Relaxed crystal structures

LaMoN3 (C2/c), relaxed in PBEsol:
{"group": "C2/c", "cell": {"a": 10.683, "b": 9.994, "c": 6.263, "beta": 107.77}, "sites": [["La", "4e", 0, 0.0918, 0.25], ["La", "4e", 0, 0.6832, 0.25], ["Mo", "8f", 0.2089, 0.4099, 0.2551], ["N", "8f", 0.1134, 0.1124, 0.653], ["N", "8f", 0.133, 0.2575, 0.1421], ["N", "8f", 0.1496, 0.4764, 0.5006]]}

LaMoN3 (P4mm), relaxed in r2SCAN:
{"group": "P4mm", "cell": {"a": 3.879, "c": 4.55}, "sites": [["La", "1a", 0, 0, 0], ["Mo", "1b", 0.5, 0.5, 0.5442], ["N", "1b", 0.5, 0.5, 0.1573], ["N", "2c", 0.5, 0, 0.6548]]}

LaMoN3 (Cm), relaxed in r2SCAN:
{"group": "Cm", "cell": {"a": 5.499, "b": 5.519, "c": 4.524, "beta": 91.96}, "sites": [["La", "2a", 0, 0, 0], ["Mo", "2a", 0.5118, 0, 0.5412], ["N", "2a", 0.4973, 0, 0.1503], ["N", "4b", 0.2331, 0.2465, 0.6506]]}

LaMoN3 (R-3), relaxed in r2SCAN:
{"group": "R-3", "cell": {"a": 5.542, "c": 15.651}, "sites": [["La", "6c", 0, 0, 0.3733], ["Mo", "6c", 0, 0, 0.1429], ["N", "18f", 0.3289, 0.0845, 0.2431]]}
